Relaxed structures from a DFT study of the C vacancy at the Si core of the basal 30° Shockley partial in SiC (P63mc)

They can include metastable forms and reference structures, such as a clean host or a free molecule. Learned potentials proposed many of the starting structures, and made any amorphous part.

The defect in the perfect supercell (C447Si448, charge -2), relaxed in r2SCAN:
895
Lattice="18.6574 -20.1532 -1.5388 18.6574 20.1532 1.5388 0 0 12.3107" pbc="T T T"
Si 17.925 -17.568 0.006
C 17.748 -15.666 0.032
Si 21.261 -15.164 -0.031
Si 15.995 -15.094 0.011
C 15.98 -13.201 0.001
C 21.304 -13.24 -0.002
Si 14.213 -12.585 0
Si 19.537 -12.593 -0.002
Si 24.86 -12.607 -0.003
C 14.209 -10.689 0
C 19.542 -10.691 0.001
C 24.872 -10.706 -0.001
Si 10.661 -10.077 0
Si 15.989 -10.07 0.001
Si 21.318 -10.081 -0.001
Si 26.647 -10.082 0
C 10.661 -8.188 0
C 15.99 -8.179 0.001
C 21.323 -8.186 0
C 26.653 -8.19 0
Si 7.108 -7.56 0
Si 12.438 -7.554 0
Si 17.769 -7.554 0
Si 23.099 -7.56 0
Si 28.43 -7.558 0
C 7.11 -5.668 0
C 12.438 -5.659 0
C 17.769 -5.657 0
C 23.102 -5.662 0
C 28.435 -5.662 0
Si 5.331 -5.043 0
Si 10.66 -5.038 0
Si 15.992 -5.036 0
Si 21.325 -5.039 0
Si 26.658 -5.039 0
Si 31.994 -5.031 0
C 5.332 -3.159 0
C 10.66 -3.15 0
C 15.992 -3.147 0
C 21.326 -3.149 0
C 26.661 -3.15 0
C 32 -3.143 0
Si 3.549 -2.523 0
Si 8.88 -2.519 0
Si 14.214 -2.517 0
Si 19.549 -2.519 0
Si 24.885 -2.52 0
Si 30.226 -2.513 0
C 3.541 -0.637 0
C 8.88 -0.627 0
C 14.214 -0.623 0
C 19.549 -0.624 0
C 24.885 -0.624 0
C 30.231 -0.618 0
C 35.615 -0.584 0
Si 5.305 -0.005 0
Si 10.653 -0.001 0
Si 15.99 0 0
Si 21.327 -0.002 0
Si 26.666 -0.001 0
Si 32.02 0.012 0
Si 20.425 -17.658 1.539
C 15.102 -15.73 1.542
C 20.416 -15.748 1.546
Si 18.649 -15.099 1.547
C 13.324 -13.221 1.54
C 18.656 -13.205 1.548
C 23.975 -13.235 1.536
Si 16.88 -12.588 1.538
Si 22.194 -12.61 1.53
C 11.548 -10.699 1.539
C 16.877 -10.689 1.54
C 22.206 -10.704 1.538
Si 13.325 -10.073 1.54
Si 18.657 -10.074 1.539
Si 23.981 -10.084 1.538
C 7.997 -8.192 1.539
C 13.325 -8.183 1.54
C 18.656 -8.181 1.539
C 23.988 -8.19 1.538
C 29.319 -8.189 1.539
Si 9.773 -7.558 1.539
Si 15.103 -7.553 1.54
Si 20.435 -7.557 1.539
Si 25.764 -7.56 1.539
C 9.773 -5.664 1.539
C 15.103 -5.657 1.539
C 20.436 -5.66 1.539
C 25.768 -5.663 1.539
C 31.101 -5.661 1.538
Si 7.995 -5.04 1.539
Si 13.325 -5.036 1.539
Si 18.659 -5.037 1.539
Si 23.992 -5.04 1.539
Si 29.326 -5.036 1.538
C 7.996 -3.154 1.539
C 13.326 -3.147 1.539
C 18.659 -3.147 1.539
C 23.994 -3.15 1.539
C 29.329 -3.148 1.537
Si 6.214 -2.521 1.538
Si 11.547 -2.518 1.539
Si 16.881 -2.518 1.539
Si 22.216 -2.52 1.539
Si 27.554 -2.518 1.538
Si 32.899 -2.504 1.536
C 6.213 -0.63 1.537
C 11.547 -0.624 1.539
C 16.881 -0.623 1.539
C 22.217 -0.624 1.539
C 27.556 -0.623 1.538
C 32.911 -0.61 1.535
Si 7.982 -0.002 1.537
Si 13.322 0 1.539
Si 18.659 -0.001 1.539
Si 23.996 -0.002 1.538
Si 29.339 0.003 1.537
Si 34.711 0.029 1.527
C 2.579 1.856 1.539
C 7.979 1.885 1.535
C 13.321 1.888 1.538
C 18.658 1.887 1.539
C 23.994 1.886 1.538
C 29.337 1.891 1.537
C 34.731 1.911 1.524
Si 4.341 2.496 1.515
Si 9.753 2.516 1.537
Si 15.098 2.518 1.539
Si 20.436 2.517 1.539
Si 25.774 2.517 1.538
Si 31.125 2.522 1.534
C 4.405 4.399 1.533
C 9.76 4.412 1.538
C 15.098 4.413 1.539
C 20.434 4.411 1.539
C 25.768 4.412 1.539
C 31.102 4.418 1.538
Si 7.974 5.03 1.536
Si 13.318 5.036 1.539
Si 18.655 5.035 1.539
Si 23.992 5.034 1.539
Si 29.328 5.037 1.538
C 7.986 6.922 1.538
C 13.322 6.924 1.539
C 18.655 6.922 1.539
C 23.989 6.922 1.539
C 29.319 6.927 1.539
Si 11.542 7.555 1.539
Si 16.878 7.555 1.539
Si 22.212 7.553 1.539
Si 27.545 7.555 1.539
C 16.879 9.447 1.539
C 22.212 9.445 1.539
C 11.547 9.451 1.539
C 27.541 9.45 1.539
Si 13.324 10.076 1.539
Si 18.657 10.072 1.539
Si 23.989 10.071 1.539
C 13.328 11.964 1.539
C 18.658 11.956 1.539
C 23.99 11.956 1.539
Si 15.106 12.598 1.539
Si 20.436 12.589 1.539
C 15.11 14.492 1.539
C 20.439 14.475 1.539
Si 18.664 15.11 1.539
C 18.676 16.985 1.539
Si 16.922 17.663 1.539
C 18.658 -18.27 1.608
C 0.913 -0.69 1.581
Si 2.652 0.002 1.551
Si 17.777 -17.635 3.091
C 17.764 -15.733 3.085
Si 15.996 -15.113 3.078
Si 21.307 -15.126 3.072
C 15.99 -13.218 3.079
C 21.316 -13.228 3.078
Si 14.217 -12.593 3.078
Si 19.543 -12.589 3.079
Si 24.862 -12.605 3.074
C 14.213 -10.695 3.078
C 19.545 -10.69 3.08
C 24.872 -10.705 3.077
Si 10.661 -10.077 3.078
Si 15.992 -10.073 3.078
Si 21.321 -10.08 3.077
Si 26.648 -10.082 3.077
C 10.661 -8.188 3.078
C 15.99 -8.181 3.078
C 21.323 -8.186 3.077
C 26.654 -8.19 3.077
Si 7.108 -7.56 3.078
Si 12.437 -7.555 3.078
Si 17.769 -7.554 3.078
Si 23.1 -7.56 3.077
Si 28.431 -7.558 3.077
C 7.11 -5.668 3.078
C 12.438 -5.66 3.078
C 17.769 -5.657 3.078
C 23.102 -5.662 3.078
C 28.435 -5.662 3.077
Si 5.332 -5.043 3.077
Si 10.66 -5.038 3.078
Si 15.992 -5.036 3.078
Si 21.325 -5.039 3.078
Si 26.659 -5.039 3.077
Si 31.993 -5.033 3.075
C 5.335 -3.161 3.078
C 10.661 -3.15 3.078
C 15.993 -3.147 3.078
C 21.327 -3.149 3.078
C 26.661 -3.15 3.077
C 31.998 -3.146 3.074
Si 3.555 -2.525 3.078
Si 8.88 -2.519 3.077
Si 14.214 -2.517 3.078
Si 19.549 -2.519 3.078
Si 24.885 -2.52 3.077
Si 30.223 -2.515 3.075
C 3.561 -0.643 3.085
C 8.881 -0.626 3.076
C 14.214 -0.622 3.078
C 19.549 -0.624 3.078
C 24.885 -0.625 3.077
C 30.226 -0.621 3.075
C 35.553 -0.624 3.082
Si 0.017 0.003 3.08
Si 5.318 -0.002 3.077
Si 10.653 -0.001 3.077
Si 15.99 0 3.078
Si 21.327 -0.002 3.078
Si 26.666 -0.001 3.076
Si 32.014 0.007 3.071
C 5.303 1.885 3.065
C 10.652 1.888 3.076
C 15.989 1.888 3.078
C 21.326 1.887 3.078
C 26.663 1.887 3.076
C 32.013 1.894 3.071
Si 7.076 2.513 3.07
Si 12.427 2.518 3.077
Si 17.767 2.518 3.078
Si 23.105 2.517 3.077
Si 28.446 2.519 3.075
Si 33.81 2.528 3.061
C 7.089 4.41 3.074
C 12.43 4.413 3.077
C 17.766 4.412 3.078
C 23.101 4.411 3.077
C 28.435 4.414 3.077
Si 5.299 5.021 3.066
Si 10.648 5.034 3.076
Si 15.987 5.036 3.078
Si 21.324 5.034 3.078
Si 26.66 5.035 3.077
Si 31.991 5.039 3.078
C 10.654 6.924 3.077
C 15.988 6.923 3.078
C 21.322 6.921 3.078
C 26.654 6.924 3.078
Si 8.873 7.552 3.076
Si 14.21 7.556 3.078
Si 19.545 7.553 3.078
Si 24.879 7.553 3.078
Si 30.209 7.558 3.078
C 8.881 9.45 3.077
C 14.213 9.45 3.078
C 19.546 9.445 3.078
C 24.877 9.447 3.078
Si 10.657 10.074 3.077
Si 15.99 10.074 3.078
Si 21.323 10.071 3.078
Si 26.654 10.073 3.078
C 15.992 11.961 3.077
C 21.325 11.954 3.078
Si 12.44 12.598 3.077
Si 17.771 12.592 3.077
Si 23.102 12.589 3.078
C 17.774 14.481 3.078
C 23.105 14.477 3.078
Si 16.004 15.123 3.075
Si 21.328 15.105 3.077
C 16.012 17.011 3.072
C 21.334 16.978 3.079
Si 19.558 17.613 3.09
C 18.657 -18.265 4.616
Si 20.432 -17.642 4.617
C 15.101 -15.733 4.617
C 20.428 -15.741 4.617
Si 18.654 -15.114 4.617
C 13.325 -13.223 4.617
C 18.656 -13.218 4.617
C 23.981 -13.231 4.617
Si 16.881 -12.592 4.617
Si 22.202 -12.603 4.617
C 11.549 -10.699 4.616
C 16.879 -10.693 4.617
C 22.209 -10.701 4.617
Si 13.327 -10.075 4.617
Si 18.657 -10.072 4.617
Si 23.984 -10.083 4.617
C 7.997 -8.192 4.617
C 13.325 -8.184 4.617
C 18.656 -8.181 4.617
C 23.989 -8.19 4.617
C 29.319 -8.189 4.616
Si 9.772 -7.557 4.617
Si 15.103 -7.553 4.617
Si 20.435 -7.557 4.616
Si 25.765 -7.56 4.616
C 9.773 -5.663 4.617
C 15.103 -5.658 4.617
C 20.436 -5.66 4.616
C 25.769 -5.663 4.616
C 31.101 -5.661 4.615
Si 7.995 -5.04 4.617
Si 13.326 -5.036 4.617
Si 18.659 -5.037 4.617
Si 23.992 -5.04 4.616
Si 29.326 -5.037 4.616
C 7.997 -3.153 4.617
C 13.326 -3.147 4.617
C 18.66 -3.147 4.617
C 23.994 -3.15 4.616
C 29.328 -3.149 4.615
Si 6.217 -2.52 4.615
Si 11.547 -2.518 4.616
Si 16.881 -2.517 4.617
Si 22.217 -2.52 4.616
Si 27.553 -2.519 4.615
Si 32.885 -2.514 4.616
C 0.895 -0.635 4.624
C 6.22 -0.628 4.616
C 11.547 -0.623 4.616
C 16.881 -0.623 4.617
C 22.217 -0.624 4.616
C 27.554 -0.624 4.615
C 32.884 -0.622 4.617
Si 2.669 -0.004 4.616
Si 7.988 -0.001 4.615
Si 13.322 0 4.616
Si 18.659 -0.001 4.616
Si 23.997 -0.002 4.616
Si 29.336 0.001 4.614
Si 34.666 0.006 4.614
C 2.667 1.881 4.628
C 7.984 1.887 4.612
C 13.321 1.889 4.616
C 18.658 1.887 4.617
C 23.995 1.886 4.616
C 29.332 1.889 4.613
C 34.653 1.893 4.621
Si 4.429 2.509 4.614
Si 9.757 2.517 4.614
Si 15.097 2.519 4.616
Si 20.436 2.517 4.616
Si 25.775 2.517 4.616
Si 31.117 2.52 4.611
C 4.431 4.408 4.617
C 9.762 4.412 4.615
C 15.098 4.413 4.616
C 20.434 4.411 4.616
C 25.768 4.411 4.616
C 31.098 4.416 4.616
Si 7.977 5.031 4.613
Si 13.318 5.036 4.616
Si 18.655 5.035 4.616
Si 23.992 5.034 4.616
Si 29.325 5.036 4.616
C 7.987 6.923 4.615
C 13.321 6.924 4.616
C 18.655 6.922 4.616
C 23.989 6.922 4.616
C 29.319 6.926 4.617
Si 11.541 7.555 4.616
Si 16.877 7.555 4.616
Si 22.212 7.553 4.616
Si 27.544 7.555 4.617
C 16.879 9.448 4.616
C 22.212 9.445 4.617
C 11.547 9.451 4.616
C 27.541 9.45 4.617
Si 13.324 10.076 4.616
Si 18.657 10.072 4.616
Si 23.989 10.071 4.617
C 13.328 11.964 4.616
C 18.658 11.956 4.617
C 23.99 11.957 4.617
Si 15.106 12.598 4.615
Si 20.436 12.59 4.617
C 15.11 14.492 4.614
C 20.437 14.478 4.617
Si 18.659 15.106 4.62
C 18.659 16.98 4.625
Si 16.894 17.639 4.617
Si 17.776 -17.635 6.141
C 17.764 -15.733 6.148
Si 15.996 -15.113 6.155
Si 21.307 -15.126 6.162
C 15.99 -13.218 6.155
C 21.316 -13.228 6.155
Si 14.217 -12.593 6.155
Si 19.543 -12.589 6.154
Si 24.862 -12.605 6.159
C 14.213 -10.695 6.155
C 19.545 -10.69 6.153
C 24.872 -10.705 6.156
Si 10.662 -10.077 6.155
Si 15.992 -10.073 6.155
Si 21.321 -10.079 6.156
Si 26.648 -10.082 6.156
C 10.661 -8.188 6.155
C 15.99 -8.181 6.155
C 21.323 -8.186 6.155
C 26.654 -8.19 6.155
Si 7.108 -7.56 6.155
Si 12.438 -7.555 6.155
Si 17.769 -7.554 6.155
Si 23.1 -7.56 6.155
Si 28.431 -7.558 6.155
C 7.109 -5.667 6.155
C 12.438 -5.66 6.155
C 17.769 -5.657 6.155
C 23.103 -5.662 6.155
C 28.435 -5.662 6.155
Si 5.331 -5.041 6.155
Si 10.66 -5.037 6.155
Si 15.992 -5.036 6.155
Si 21.325 -5.039 6.155
Si 26.659 -5.039 6.155
Si 31.991 -5.036 6.155
C 5.333 -3.157 6.155
C 10.661 -3.15 6.155
C 15.992 -3.146 6.155
C 21.327 -3.149 6.155
C 26.661 -3.15 6.155
C 31.992 -3.149 6.155
Si 3.554 -2.523 6.155
Si 8.881 -2.518 6.155
Si 14.214 -2.517 6.155
Si 19.549 -2.519 6.155
Si 24.885 -2.52 6.155
Si 30.219 -2.517 6.155
C 3.559 -0.635 6.155
C 8.883 -0.625 6.155
C 14.214 -0.622 6.155
C 19.549 -0.624 6.155
C 24.886 -0.625 6.155
C 30.218 -0.623 6.155
C 35.545 -0.625 6.155
Si 0.011 0.003 6.155
Si 5.327 -0.003 6.155
Si 10.654 0 6.155
Si 15.99 0 6.155
Si 21.328 -0.002 6.155
Si 26.667 -0.001 6.155
Si 32 0.003 6.155
C 5.329 1.884 6.156
C 10.652 1.888 6.155
C 15.989 1.888 6.155
C 21.326 1.887 6.155
C 26.664 1.887 6.155
C 31.99 1.89 6.155
Si 7.095 2.514 6.155
Si 12.427 2.519 6.155
Si 17.767 2.518 6.155
Si 23.105 2.517 6.155
Si 28.446 2.518 6.155
Si 33.769 2.522 6.155
C 7.098 4.411 6.155
C 12.43 4.413 6.155
C 17.766 4.412 6.155
C 23.101 4.41 6.155
C 28.434 4.413 6.155
Si 5.314 5.029 6.155
Si 10.648 5.035 6.155
Si 15.987 5.036 6.155
Si 21.324 5.034 6.155
Si 26.659 5.035 6.155
Si 31.989 5.039 6.155
C 10.654 6.924 6.155
C 15.988 6.923 6.155
C 21.323 6.921 6.155
C 26.654 6.923 6.155
Si 8.872 7.552 6.155
Si 14.209 7.555 6.155
Si 19.545 7.553 6.155
Si 24.878 7.553 6.155
Si 30.209 7.557 6.155
C 8.88 9.449 6.155
C 14.212 9.45 6.155
C 19.546 9.445 6.155
C 24.877 9.447 6.155
Si 10.657 10.074 6.155
Si 15.99 10.074 6.155
Si 21.323 10.071 6.155
Si 26.654 10.073 6.155
C 15.991 11.96 6.155
C 21.324 11.956 6.156
Si 12.44 12.597 6.155
Si 17.77 12.591 6.156
Si 23.1 12.591 6.155
C 17.77 14.478 6.158
C 23.102 14.482 6.156
Si 15.998 15.116 6.155
Si 21.323 15.109 6.155
C 15.999 17.001 6.155
C 21.326 16.99 6.156
Si 19.55 17.631 6.155
C 18.658 -18.27 7.624
Si 20.425 -17.658 7.694
C 15.102 -15.73 7.691
C 20.416 -15.748 7.688
Si 18.649 -15.099 7.686
C 13.324 -13.221 7.694
C 18.656 -13.205 7.685
C 23.975 -13.235 7.698
Si 16.88 -12.588 7.695
Si 22.194 -12.61 7.703
C 11.548 -10.699 7.694
C 16.877 -10.689 7.693
C 22.206 -10.704 7.695
Si 13.325 -10.073 7.694
Si 18.657 -10.074 7.694
Si 23.981 -10.084 7.695
C 7.997 -8.192 7.694
C 13.325 -8.183 7.693
C 18.656 -8.181 7.694
C 23.988 -8.19 7.694
C 29.319 -8.189 7.694
Si 9.773 -7.557 7.694
Si 15.103 -7.553 7.693
Si 20.435 -7.557 7.694
Si 25.765 -7.56 7.694
C 9.774 -5.663 7.694
C 15.103 -5.657 7.694
C 20.436 -5.66 7.694
C 25.769 -5.663 7.694
C 31.101 -5.661 7.696
Si 7.995 -5.04 7.694
Si 13.326 -5.036 7.694
Si 18.659 -5.037 7.694
Si 23.992 -5.04 7.694
Si 29.326 -5.037 7.695
C 7.997 -3.153 7.694
C 13.326 -3.147 7.694
C 18.659 -3.147 7.694
C 23.994 -3.15 7.694
C 29.328 -3.149 7.696
Si 6.217 -2.52 7.695
Si 11.547 -2.518 7.694
Si 16.881 -2.517 7.694
Si 22.217 -2.52 7.694
Si 27.553 -2.519 7.695
Si 32.885 -2.514 7.695
C 0.895 -0.635 7.687
C 6.22 -0.628 7.695
C 11.547 -0.623 7.695
C 16.881 -0.623 7.694
C 22.217 -0.624 7.694
C 27.554 -0.624 7.695
C 32.884 -0.622 7.694
Si 2.669 -0.004 7.694
Si 7.988 -0.001 7.695
Si 13.322 0 7.694
Si 18.659 -0.001 7.694
Si 23.997 -0.002 7.694
Si 29.336 0.001 7.697
Si 34.666 0.006 7.696
C 2.666 1.881 7.683
C 7.984 1.887 7.699
C 13.321 1.889 7.694
C 18.658 1.887 7.694
C 23.995 1.886 7.694
C 29.332 1.889 7.697
C 34.653 1.893 7.689
Si 4.429 2.509 7.697
Si 9.757 2.517 7.697
Si 15.097 2.519 7.694
Si 20.436 2.517 7.694
Si 25.775 2.517 7.694
Si 31.117 2.52 7.7
C 4.431 4.408 7.694
C 9.762 4.412 7.696
C 15.098 4.413 7.694
C 20.434 4.411 7.694
C 25.768 4.411 7.694
C 31.098 4.416 7.694
Si 7.977 5.031 7.698
Si 13.318 5.036 7.694
Si 18.655 5.035 7.694
Si 23.992 5.034 7.694
Si 29.325 5.036 7.694
C 7.987 6.923 7.696
C 13.321 6.924 7.694
C 18.655 6.922 7.694
C 23.989 6.922 7.694
C 29.319 6.926 7.694
Si 11.541 7.555 7.694
Si 16.877 7.555 7.694
Si 22.212 7.553 7.694
Si 27.544 7.555 7.694
C 16.879 9.448 7.694
C 22.212 9.445 7.694
C 27.542 9.45 7.694
C 11.546 9.45 7.694
Si 13.323 10.075 7.694
Si 18.657 10.071 7.694
Si 23.989 10.072 7.694
C 13.326 11.963 7.694
C 18.658 11.955 7.694
C 23.989 11.958 7.694
Si 15.105 12.596 7.694
Si 20.435 12.59 7.694
C 15.107 14.488 7.694
C 20.436 14.479 7.694
Si 18.66 15.111 7.694
C 18.661 16.993 7.694
Si 16.89 17.637 7.694
Si 17.924 -17.569 9.226
C 17.748 -15.666 9.201
Si 15.995 -15.094 9.222
C 15.98 -13.201 9.232
C 21.304 -13.24 9.235
Si 14.213 -12.585 9.233
Si 19.537 -12.593 9.235
Si 24.86 -12.607 9.236
C 14.209 -10.689 9.233
C 19.542 -10.691 9.232
C 24.872 -10.706 9.234
Si 10.661 -10.077 9.233
Si 15.989 -10.07 9.232
Si 21.318 -10.081 9.234
Si 26.647 -10.082 9.233
C 10.661 -8.188 9.233
C 15.99 -8.179 9.232
C 21.323 -8.186 9.233
C 26.653 -8.19 9.233
Si 7.108 -7.56 9.233
Si 12.438 -7.554 9.233
Si 17.769 -7.554 9.233
Si 23.099 -7.56 9.233
Si 28.43 -7.558 9.233
C 7.11 -5.668 9.232
C 12.438 -5.659 9.233
C 17.769 -5.657 9.233
C 23.102 -5.662 9.233
C 28.435 -5.662 9.234
Si 5.332 -5.043 9.233
Si 10.66 -5.038 9.233
Si 15.992 -5.036 9.233
Si 21.325 -5.039 9.233
Si 26.658 -5.039 9.233
Si 31.993 -5.033 9.235
C 5.335 -3.16 9.232
C 10.661 -3.15 9.233
C 15.992 -3.147 9.233
C 21.326 -3.149 9.233
C 26.661 -3.15 9.234
C 31.998 -3.146 9.237
Si 3.555 -2.525 9.233
Si 8.88 -2.519 9.234
Si 14.214 -2.517 9.233
Si 19.549 -2.519 9.233
Si 24.885 -2.52 9.233
Si 30.223 -2.515 9.235
C 3.561 -0.643 9.226
C 8.881 -0.626 9.235
C 14.214 -0.623 9.233
C 19.549 -0.624 9.233
C 24.885 -0.625 9.233
C 30.226 -0.621 9.236
C 35.553 -0.624 9.229
Si 0.017 0.002 9.23
Si 5.318 -0.002 9.234
Si 10.653 -0.001 9.234
Si 15.99 0 9.233
Si 21.327 -0.002 9.233
Si 26.666 -0.001 9.234
Si 32.014 0.007 9.24
C 5.302 1.885 9.247
C 10.652 1.888 9.235
C 15.989 1.888 9.233
C 21.326 1.887 9.233
C 26.663 1.887 9.234
C 32.013 1.894 9.24
Si 7.075 2.513 9.242
Si 12.427 2.518 9.234
Si 17.767 2.518 9.233
Si 23.105 2.517 9.233
Si 28.446 2.519 9.235
Si 33.81 2.528 9.25
C 7.089 4.41 9.237
C 12.43 4.413 9.234
C 17.766 4.412 9.233
C 23.101 4.41 9.233
C 28.435 4.414 9.234
Si 5.299 5.021 9.245
Si 10.648 5.034 9.235
Si 15.987 5.036 9.233
Si 21.324 5.034 9.233
Si 26.66 5.035 9.233
Si 31.991 5.039 9.232
C 10.654 6.924 9.234
C 15.988 6.923 9.233
C 21.322 6.921 9.233
C 26.654 6.924 9.233
Si 8.873 7.552 9.235
Si 14.21 7.556 9.233
Si 19.545 7.553 9.233
Si 24.879 7.553 9.233
Si 30.209 7.558 9.232
C 8.881 9.45 9.234
C 14.212 9.45 9.233
C 19.546 9.445 9.233
C 24.877 9.447 9.232
Si 10.657 10.074 9.233
Si 15.99 10.074 9.233
Si 21.323 10.071 9.233
Si 26.654 10.073 9.233
C 15.991 11.96 9.233
C 21.324 11.956 9.232
Si 12.44 12.597 9.234
Si 17.77 12.591 9.232
Si 23.1 12.591 9.233
C 17.77 14.478 9.23
C 23.102 14.482 9.233
Si 15.998 15.116 9.233
Si 21.323 15.109 9.233
C 15.999 17.001 9.233
C 21.326 16.99 9.232
Si 19.55 17.631 9.233
Si 21.261 -15.164 9.264
C 0.913 -0.69 10.73
Si 19.815 -17.86 10.771
C 20.35 -15.772 10.772
C 15.116 -15.721 10.772
Si 18.636 -15.095 10.772
C 13.325 -13.219 10.772
C 18.637 -13.193 10.772
C 23.973 -13.236 10.772
Si 16.872 -12.579 10.772
Si 22.189 -12.614 10.772
C 11.547 -10.698 10.772
C 16.872 -10.682 10.772
C 22.205 -10.706 10.772
Si 13.324 -10.071 10.772
Si 18.654 -10.074 10.772
Si 23.98 -10.085 10.772
C 7.997 -8.192 10.772
C 13.325 -8.181 10.772
C 18.656 -8.181 10.772
C 23.987 -8.191 10.772
C 29.319 -8.189 10.772
Si 9.773 -7.557 10.772
Si 15.103 -7.552 10.772
Si 20.434 -7.557 10.772
Si 25.764 -7.561 10.772
C 9.774 -5.663 10.772
C 15.103 -5.657 10.772
C 20.436 -5.66 10.772
C 25.768 -5.663 10.772
C 31.101 -5.661 10.773
Si 7.995 -5.04 10.772
Si 13.326 -5.036 10.772
Si 18.659 -5.037 10.772
Si 23.992 -5.04 10.772
Si 29.326 -5.036 10.773
C 7.996 -3.154 10.772
C 13.326 -3.147 10.772
C 18.659 -3.147 10.772
C 23.994 -3.15 10.772
C 29.329 -3.148 10.773
Si 6.214 -2.521 10.772
Si 11.547 -2.518 10.772
Si 16.881 -2.518 10.772
Si 22.216 -2.52 10.772
Si 27.554 -2.518 10.772
Si 32.899 -2.504 10.775
C 6.213 -0.63 10.773
C 11.547 -0.624 10.772
C 16.881 -0.623 10.772
C 22.217 -0.624 10.772
C 27.556 -0.623 10.773
C 32.911 -0.61 10.776
Si 2.652 0.002 10.76
Si 7.982 -0.002 10.774
Si 13.322 0 10.772
Si 18.659 -0.001 10.772
Si 23.996 -0.002 10.772
Si 29.339 0.003 10.774
Si 34.711 0.029 10.784
C 2.579 1.856 10.773
C 7.979 1.885 10.776
C 13.321 1.888 10.772
C 18.658 1.887 10.772
C 23.994 1.886 10.772
C 29.337 1.891 10.774
C 34.73 1.911 10.787
Si 4.341 2.496 10.796
Si 9.753 2.516 10.774
Si 15.098 2.518 10.772
Si 20.436 2.517 10.772
Si 25.774 2.517 10.772
Si 31.125 2.522 10.776
C 4.405 4.399 10.778
C 9.76 4.412 10.773
C 15.098 4.413 10.772
C 20.434 4.411 10.772
C 25.768 4.412 10.772
C 31.102 4.418 10.773
Si 7.974 5.03 10.775
Si 13.318 5.036 10.772
Si 18.655 5.035 10.772
Si 23.992 5.034 10.772
Si 29.328 5.037 10.773
C 7.986 6.922 10.773
C 13.322 6.925 10.772
C 18.655 6.922 10.772
C 23.989 6.922 10.772
C 29.319 6.927 10.772
Si 11.542 7.555 10.772
Si 16.877 7.555 10.772
Si 22.212 7.553 10.771
Si 27.545 7.555 10.772
C 16.879 9.448 10.772
C 22.212 9.445 10.771
C 11.547 9.451 10.772
C 27.541 9.45 10.771
Si 13.324 10.076 10.772
Si 18.657 10.072 10.772
Si 23.989 10.071 10.771
C 13.328 11.964 10.772
C 18.658 11.956 10.771
C 23.99 11.957 10.771
Si 15.106 12.598 10.773
Si 20.436 12.59 10.771
C 15.11 14.492 10.774
C 20.437 14.478 10.771
Si 18.659 15.106 10.768
C 18.659 16.98 10.764
Si 16.894 17.639 10.772
Si 0.159 0.045 12.31
C 5.293 1.877 12.311
C 10.652 1.887 12.311
C 15.99 1.888 12.311
C 21.326 1.887 12.311
C 26.664 1.888 12.311
C 32.023 1.9 12.311
Si 7.065 2.512 12.311
Si 12.427 2.518 12.311
Si 17.767 2.518 12.311
Si 23.105 2.517 12.31
Si 28.447 2.519 12.311
Si 33.829 2.534 12.311
C 7.085 4.408 12.311
C 12.43 4.413 12.311
C 17.766 4.412 12.311
C 23.101 4.411 12.31
C 28.435 4.414 12.311
Si 5.292 5.018 12.311
Si 10.648 5.034 12.311
Si 15.987 5.036 12.311
Si 21.324 5.034 12.31
Si 26.66 5.035 12.311
Si 32 5.041 12.311
C 10.654 6.924 12.311
C 15.989 6.923 12.311
C 21.322 6.921 12.31
C 26.655 6.924 12.311
Si 8.873 7.552 12.311
Si 14.21 7.556 12.311
Si 19.545 7.553 12.31
Si 24.879 7.553 12.31
Si 30.21 7.558 12.311
C 8.881 9.45 12.311
C 14.213 9.45 12.311
C 19.546 9.445 12.31
C 24.877 9.447 12.31
Si 10.657 10.074 12.311
Si 15.99 10.075 12.311
Si 21.323 10.071 12.31
Si 26.654 10.073 12.311
C 15.992 11.961 12.311
C 21.325 11.955 12.31
Si 12.44 12.598 12.311
Si 17.771 12.592 12.311
Si 23.102 12.589 12.31
C 17.774 14.481 12.31
C 23.105 14.477 12.31
Si 16.004 15.123 12.313
Si 21.328 15.105 12.311
C 16.012 17.011 12.316
C 21.334 16.978 12.309
Si 19.558 17.613 12.298
